Relaxed point defects in Zn4Se3S (P-43m)

Each is one defect in a periodic cell, named by the atoms that it adds and removes. Nearby atoms may have rearranged, and its site needn't be the most stable one. Unless it was free, the lattice is the bulk crystal's, which may come from another functional.

One interstitial Fe atom (FeS6Se18Zn24, charge +2, atomic moments summing to 3.8 μB), relaxed in r2SCAN:
49
Lattice="-5.5974 -5.5974 5.5974 -5.5974 5.5974 5.5974 -5.5974 0 -11.1948" pbc="T T T"
Se -8.377 -0.027 -8.394
Zn -6.973 1.352 -6.978
S -5.54 0.033 -5.66
Se -8.375 2.786 -5.599
Se -8.413 -2.81 -5.547
Zn -9.967 -4.399 -4.379
Zn -6.851 -1.243 -4.327
Zn -9.856 1.364 -4.277
Zn -4.216 1.358 -4.241
Se -11.123 -2.81 -2.821
Fe -8.377 -2.825 -2.814
Se -5.63 -2.815 -2.796
Se -13.957 -0.028 -2.788
Se -8.382 -0.009 -2.805
Se -2.799 -0.018 -2.838
Se -11.191 2.789 -2.811
Se -5.576 2.782 -2.809
Zn -12.552 1.357 -1.386
Zn -9.828 4.2 -1.381
Zn -4.208 -1.337 -1.347
Zn -9.91 -1.241 -1.276
Zn -6.904 1.36 -1.334
Se -8.351 -2.809 -0.073
S -11.237 0.031 0.042
S -5.567 -0.008 -0.007
Se -8.385 2.789 -0.021
Zn -9.793 1.349 1.347
Zn -12.542 -1.399 1.37
Zn -6.903 -1.338 1.361
Zn -4.21 1.343 1.365
Zn -6.945 4.179 1.386
Se -5.591 -2.819 2.79
Se -13.981 0.037 2.792
Se -8.395 -0.025 2.774
Se -5.586 2.747 2.787
Zn -6.979 -4.244 4.199
Zn -9.771 -1.421 4.228
Zn -4.271 -1.34 4.214
Zn -6.966 1.346 4.21
Zn -4.215 4.173 4.183
Zn -12.393 1.203 4.359
S -5.654 5.492 5.515
Se -8.357 -2.834 5.613
S -5.595 0.001 5.582
Se -8.415 2.759 5.566
S -11.105 -0.097 5.659
Zn -6.943 -1.345 6.92
Zn -7.002 4.177 6.945
Zn -9.787 1.353 6.994

One interstitial Fe atom (FeS6Se18Zn24, charge +4, atomic moments summing to 3.7 μB), relaxed in r2SCAN:
49
Lattice="-5.5974 -5.5974 5.5974 -5.5974 5.5974 5.5974 -5.5974 0 -11.1948" pbc="T T T"
Se -8.376 -0.015 -8.412
Zn -6.977 1.357 -6.983
Se -8.37 -2.813 -5.614
S -11.196 0 -5.594
S -5.565 0.044 -5.633
Se -8.399 2.782 -5.64
Zn -9.987 -4.263 -4.273
Zn -6.934 -1.195 -4.264
Zn -9.828 1.364 -4.281
Zn -4.221 1.36 -4.216
Se -11.161 2.826 -2.853
Se -11.228 -2.803 -2.826
Se -2.792 -0.019 -2.83
Se -8.379 0.052 -2.815
Zn -9.595 -1.587 -1.603
Zn -12.557 1.358 -1.573
Zn -6.913 1.357 -1.363
Zn -9.94 4.128 -1.256
Zn -4.091 -1.219 -1.209
Se -8.374 -2.804 0.033
S -5.598 -0.003 0.009
Se -8.339 2.825 -0.037
S -11.246 0.083 0.054
Zn -12.531 -1.534 1.345
Zn -6.913 -1.367 1.373
Fe -12.573 1.395 1.378
Zn -9.62 1.368 1.365
Zn -4.229 1.354 1.354
Zn -6.919 4.226 1.378
Se -11.154 -2.815 2.808
Se -5.595 -2.846 2.795
Se -13.96 0.005 2.769
Se -8.353 -0.034 2.814
Se -11.185 2.789 2.772
Se -5.581 2.776 2.782
Zn -4.393 -1.227 4.087
Zn -6.971 -4.265 4.236
Zn -9.806 -1.376 4.249
Zn -6.931 1.357 4.226
Zn -4.254 4.22 4.217
Zn -12.52 1.337 4.39
Se -8.387 -2.825 5.585
S -11.158 -0.04 5.605
Se -8.387 2.76 5.581
S -5.615 5.557 5.563
Zn -6.97 -1.364 6.912
Zn -9.832 1.347 6.937
Zn -6.98 4.222 6.929
Se -8.417 -0.037 8.357

One interstitial Fe atom (FeS6Se18Zn24, atomic moments summing to 2 μB), relaxed in r2SCAN:
49
Lattice="-5.5974 -5.5974 5.5974 -5.5974 5.5974 5.5974 -5.5974 0 -11.1948" pbc="T T T"
Zn -6.98 1.373 -6.947
Se -8.449 -2.748 -5.562
S -11.215 0.028 -5.573
S -5.609 0.02 -5.584
Se -8.413 2.793 -5.577
Zn -9.875 -4.249 -4.244
Zn -6.96 -1.322 -4.231
Zn -9.854 1.383 -4.207
Zn -4.254 1.38 -4.213
Se -11.238 -2.816 -2.828
Se -8.382 0.031 -2.803
Se -2.811 0.011 -2.796
Se -11.222 2.838 -2.801
Se -5.614 2.799 -2.773
Se -5.627 -2.75 -2.746
Zn -9.698 -1.517 -1.496
Zn -12.558 1.366 -1.385
Zn -15.415 -1.352 -1.348
Zn -4.224 -1.309 -1.313
Zn -6.968 1.374 -1.333
Zn -9.873 4.216 -1.312
S -11.021 -0.142 -0.161
Se -8.366 -2.818 0.044
S -5.609 0.021 0.035
S -0.013 -0.001 -0.013
Se -8.386 2.827 0.026
Fe -12.273 1.066 1.065
Zn -12.549 -1.383 1.36
Zn -6.96 -1.342 1.395
Zn -1.382 -1.338 1.354
Zn -9.812 1.367 1.363
Zn -4.241 1.385 1.386
Zn -6.945 4.251 1.383
Se -5.606 -2.8 2.813
Se -14.042 0.03 2.85
Se -8.398 0.019 2.818
Se -2.811 0.009 2.812
Se -5.597 2.814 2.822
Zn -6.977 -4.227 4.241
Zn -9.838 -1.357 4.23
Zn -4.291 -1.316 4.227
Zn -6.97 1.378 4.244
Zn -12.546 1.35 4.275
Se -8.408 -2.795 5.601
S -11.182 -0.002 5.609
Se -8.411 2.806 5.604
Zn -6.986 -1.339 6.959
Zn -9.838 1.374 6.969
Se -8.413 0.019 8.396

One interstitial Fe atom (FeS6Se18Zn24, charge -2, atomic moments summing to 2 μB), loosely relaxed in r2SCAN:
49
Lattice="-5.5974 -5.5974 5.5974 -5.5974 5.5974 5.5974 -5.5974 0 -11.1948" pbc="T T T"
Zn -6.958 1.222 -7.09
Se -8.551 2.428 -5.774
Se -8.321 -2.622 -5.648
S -5.569 -0.017 -5.644
Zn -9.876 -4.383 -4.393
Zn -9.909 1.202 -4.252
Zn -4.267 1.363 -4.28
Zn -6.946 -1.264 -4.231
Se -11.195 -2.87 -2.881
Se -2.861 -0.041 -2.89
Se -11.2 2.786 -2.877
Se -5.682 2.791 -2.89
Se -5.626 -2.801 -2.804
Se -8.434 -0.033 -2.756
Zn -12.627 1.317 -1.482
Zn -9.937 -1.391 -1.36
Zn -4.257 -1.365 -1.388
Zn -6.986 1.359 -1.389
Zn -9.848 4.18 -1.395
Zn -6.935 -4.181 -1.208
Zn -14.631 -0.626 -0.538
S -0.237 -0.023 -0.093
Se -8.432 -2.736 0.045
S -5.631 -0.016 -0.033
S -11.047 0.163 -0.03
Se -8.345 2.828 -0.013
Fe -13.152 0.655 0.865
Zn -12.867 -1.646 1.205
Zn -6.97 -1.336 1.379
Zn -9.747 1.419 1.366
Zn -4.334 1.381 1.367
Zn -6.885 4.158 1.408
Se -2.858 -0.075 2.679
Se -5.623 -2.833 2.77
Se -8.405 0.003 2.815
Se -5.52 2.836 2.843
Se -13.928 0.058 3.057
Zn -7.081 -4.261 4.151
Zn -9.921 -1.361 4.166
Zn -4.277 -1.352 4.198
Zn -6.909 1.398 4.154
Se -8.511 -2.839 5.502
Se -8.447 2.744 5.523
S -5.694 -0.084 5.551
S -11.185 -0.024 5.619
Zn -7.022 -1.472 6.877
Zn -9.825 1.328 6.936
Zn -7.018 4.173 6.871
Se -8.406 -0.069 8.243

One interstitial Fe atom (FeS6Se18Zn24, charge -4, atomic moments summing to 2.2 μB), loosely relaxed in r2SCAN:
49
Lattice="-5.5974 -5.5974 5.5974 -5.5974 5.5974 5.5974 -5.5974 0 -11.1948" pbc="T T T"
Zn -6.914 1.345 -7.029
Se -7.998 -1.804 -6.189
Zn -10.358 -2.004 -6.013
Se -8.452 2.703 -5.554
S -5.487 0.121 -5.495
S -11.328 0.075 -5.436
Zn -9.757 -4.14 -4.861
Zn -6.991 -1.196 -4.083
Zn -9.862 1.376 -4.11
Zn -12.629 4.132 -4.073
Zn -12.64 -1.297 -4.031
Zn -9.175 -2.611 -2.861
Se -2.655 0.148 -2.68
Se -11.308 2.641 -2.659
Se -8.447 0.07 -2.649
Se -11.452 -2.249 -2.21
Zn -4.141 -1.215 -1.362
Zn -6.952 1.449 -1.385
Zn -10.008 4.12 -1.219
Zn -13.095 1.425 -1.061
Se -8.417 -2.722 -0.129
S -5.595 0.072 -0.046
Se -8.388 2.789 0.087
S -11.52 0.327 0.399
Zn -6.955 -1.388 1.226
Zn -9.607 -4.205 1.347
Zn -4.202 1.419 1.28
Zn -12.639 -1.435 1.416
Fe -13.065 1.887 1.378
Zn -7.018 4.297 1.444
Zn -9.764 1.353 1.46
Se -5.621 -2.677 2.711
Se -2.794 0.152 2.656
Se -11.119 -2.805 2.765
Se -8.342 -0.045 2.806
Se -5.642 2.746 2.765
Se -11.094 2.824 2.902
Se -14.081 -0.275 2.978
Zn -9.862 -1.322 4.219
Zn -12.678 1.333 4.171
Zn -6.975 1.356 4.268
Zn -4.287 4.105 4.26
Zn -6.372 -3.812 4.85
Se -8.418 -2.657 5.631
S -11.251 -0.02 5.574
Se -8.455 2.772 5.601
S -5.682 5.278 5.642
Zn -9.996 1.407 6.938
Se -8.641 0.076 8.459

One interstitial Fe atom (FeS6Se18Zn24, charge -3, atomic moments summing to 2.8 μB), loosely relaxed in r2SCAN:
49
Lattice="-5.5974 -5.5974 5.5974 -5.5974 5.5974 5.5974 -5.5974 0 -11.1948" pbc="T T T"
Zn -6.964 1.343 -7.072
Se -8.695 2.407 -5.78
Se -8.386 -2.63 -5.611
S -5.63 0.018 -5.607
Zn -9.86 -4.522 -4.477
Zn -7.043 -1.189 -4.167
Zn -9.901 1.17 -4.154
Zn -4.293 1.404 -4.237
Se -11.162 -3.026 -3.061
Se -2.869 -0.039 -2.857
Se -11.189 2.889 -2.919
Se -5.74 2.762 -2.841
Se -5.66 -2.706 -2.719
Se -8.58 -0.143 -2.624
Zn -12.633 1.477 -1.555
Zn -7.077 1.317 -1.415
Zn -4.269 -1.317 -1.32
Zn -9.881 4.244 -1.341
Zn -10.464 -1.797 -0.917
Zn -14.497 -0.693 -0.534
S -10.966 0.632 -0.07
S -5.657 0.01 0.009
Se -8.302 2.911 -0.013
Se -8.365 -2.815 0.063
Zn -12.321 -1.787 0.564
Fe -13.007 0.711 0.841
Zn -6.984 -1.355 1.374
Zn -4.338 1.378 1.385
Zn -6.871 4.201 1.422
Zn -9.7 1.646 1.488
Se -2.842 -0.069 2.679
Se -5.615 -2.839 2.782
Se -8.431 0.008 2.804
Se -5.54 2.831 2.839
Se -13.906 -0.01 2.993
Zn -9.934 -1.42 4.147
Zn -7.053 -4.276 4.166
Zn -4.291 -1.324 4.172
Zn -6.914 1.378 4.159
Zn -12.53 1.36 4.367
S -5.776 5.458 5.374
Se -8.506 -2.865 5.501
Se -8.454 2.737 5.53
S -5.703 -0.091 5.558
S -11.138 -0.035 5.623
Zn -7.021 4.211 6.822
Zn -6.986 -1.532 6.861
Zn -9.806 1.311 6.959
Se -8.336 -0.068 8.254

One interstitial Fe atom (FeS6Se18Zn24, charge -1, atomic moments summing to 2.8 μB), relaxed in r2SCAN:
49
Lattice="-5.5974 -5.5974 5.5974 -5.5974 5.5974 5.5974 -5.5974 0 -11.1948" pbc="T T T"
Zn -6.977 1.255 -7.058
Se -8.516 2.536 -5.722
Se -8.379 -2.629 -5.618
S -5.598 -0.01 -5.629
Zn -9.9 -4.332 -4.338
Zn -9.903 1.237 -4.267
Zn -4.266 1.356 -4.264
Zn -6.951 -1.271 -4.216
Se -11.219 -2.845 -2.859
Se -2.849 -0.039 -2.872
Se -11.22 2.776 -2.863
Se -5.662 2.79 -2.861
Se -8.43 -0.008 -2.77
Zn -12.668 1.296 -1.572
Zn -9.873 -1.423 -1.401
Zn -4.255 -1.365 -1.387
Zn -6.973 1.356 -1.373
Zn -9.905 4.135 -1.327
Zn -14.615 -0.584 -0.562
S -0.16 -0.024 -0.051
Se -8.424 -2.786 0.016
S -5.628 -0.026 -0.031
S -11.034 0.074 -0.014
Se -8.357 2.811 -0.003
Fe -13.057 0.774 0.812
Zn -12.824 -1.598 1.288
Zn -6.979 -1.356 1.353
Zn -9.736 1.388 1.378
Zn -4.336 1.382 1.368
Zn -6.891 4.155 1.418
Se -2.848 -0.06 2.703
Se -5.632 -2.85 2.751
Se -8.391 -0.017 2.814
Se -11.222 2.78 2.779
Se -5.513 2.84 2.844
Se -14.023 0.009 2.998
Zn -6.906 1.403 4.143
Zn -7.042 -4.279 4.173
Zn -9.895 -1.369 4.187
Zn -4.318 -1.341 4.151
Zn -12.55 1.378 4.319
Se -8.488 -2.86 5.508
Se -8.438 2.752 5.521
S -5.677 -0.068 5.551
S -11.218 -0.035 5.584
Zn -7.017 -1.465 6.855
Zn -9.851 1.334 6.892
Zn -7.02 4.182 6.881
Se -8.454 -0.093 8.215

One interstitial Fe atom (FeS6Se18Zn24, charge +1, atomic moments summing to 2.9 μB), relaxed in r2SCAN:
49
Lattice="-5.5974 -5.5974 5.5974 -5.5974 5.5974 5.5974 -5.5974 0 -11.1948" pbc="T T T"
Zn -6.98 1.335 -6.963
Se -8.392 -2.819 -5.632
S -5.565 0.008 -5.626
Se -8.38 2.786 -5.596
Zn -9.901 -4.304 -4.326
Zn -6.922 -1.303 -4.323
Zn -9.845 1.358 -4.269
Zn -4.214 1.354 -4.24
Se -11.2 -2.816 -2.804
Fe -8.384 -2.837 -2.782
Se -13.966 -0.028 -2.799
Se -8.375 0.018 -2.804
Se -2.792 -0.023 -2.822
Se -11.185 2.791 -2.819
Zn -4.232 -1.361 -1.371
Zn -12.532 1.341 -1.399
Zn -9.831 4.211 -1.374
Zn -9.896 -1.285 -1.334
Zn -6.911 1.368 -1.344
Se -8.362 -2.826 -0.051
S -11.204 0.012 0.023
S -5.572 -0.01 -0.009
Se -8.384 2.792 -0.013
Zn -6.933 -1.357 1.334
Zn -12.543 -1.386 1.366
Zn -4.214 1.349 1.357
Zn -9.808 1.364 1.36
Zn -6.944 4.186 1.385
Se -11.172 -2.809 2.787
Se -5.597 -2.814 2.775
Se -13.964 0.012 2.813
Se -8.391 -0.023 2.774
Se -2.792 -0.022 2.789
Se -11.221 2.776 2.802
Se -5.576 2.763 2.799
Zn -6.957 -4.252 4.203
Zn -9.774 -1.414 4.221
Zn -4.259 -1.359 4.205
Zn -6.962 1.343 4.212
Zn -4.217 4.2 4.215
Zn -12.406 1.217 4.348
Se -8.361 -2.836 5.596
S -5.593 -0.01 5.578
Se -8.4 2.774 5.57
S -5.613 5.545 5.557
S -11.104 -0.089 5.655
Zn -6.949 -1.36 6.923
Zn -6.979 4.204 6.945
Zn -9.785 1.36 6.988

One interstitial Fe atom (FeS6Se18Zn24, charge +3, atomic moments summing to 4.6 μB), relaxed in r2SCAN:
49
Lattice="-5.5974 -5.5974 5.5974 -5.5974 5.5974 5.5974 -5.5974 0 -11.1948" pbc="T T T"
Se -8.365 -0.032 -8.391
Zn -6.981 1.356 -6.974
S -5.521 0.054 -5.679
Se -8.375 2.783 -5.585
Se -8.406 -2.807 -5.529
Zn -9.976 -4.403 -4.39
Zn -6.816 -1.234 -4.378
Zn -9.861 1.348 -4.283
Zn -4.221 1.362 -4.228
Se -11.1 -2.799 -2.818
Fe -8.383 -2.829 -2.812
Se -5.657 -2.804 -2.807
Se -8.381 -0.075 -2.807
Se -13.959 -0.031 -2.778
Se -2.802 -0.021 -2.847
Se -11.178 2.786 -2.813
Se -5.587 2.779 -2.805
Zn -12.548 1.359 -1.398
Zn -9.829 4.189 -1.373
Zn -4.204 -1.322 -1.338
Zn -6.898 1.344 -1.332
Zn -9.943 -1.235 -1.232
Se -8.356 -2.806 -0.088
S -5.565 -0.007 0.001
Se -8.382 2.783 -0.032
S -11.253 0.049 0.058
Zn -9.783 1.352 1.344
Zn -12.535 -1.407 1.368
Zn -6.892 -1.326 1.372
Zn -4.206 1.348 1.374
Zn -6.944 4.174 1.384
Se -5.587 -2.822 2.79
Se -8.404 -0.027 2.775
Se -13.981 0.062 2.794
Se -5.587 2.749 2.787
Zn -6.981 -4.245 4.197
Zn -9.773 -1.425 4.231
Zn -4.282 -1.328 4.208
Zn -6.969 1.35 4.207
Zn -4.22 4.168 4.189
Zn -12.381 1.202 4.369
S -5.658 5.49 5.513
Se -8.355 -2.838 5.615
S -5.598 0.001 5.577
Se -8.42 2.76 5.558
S -11.102 -0.1 5.663
Zn -6.96 -1.327 6.903
Zn -6.999 4.169 6.942
Zn -9.783 1.352 6.992
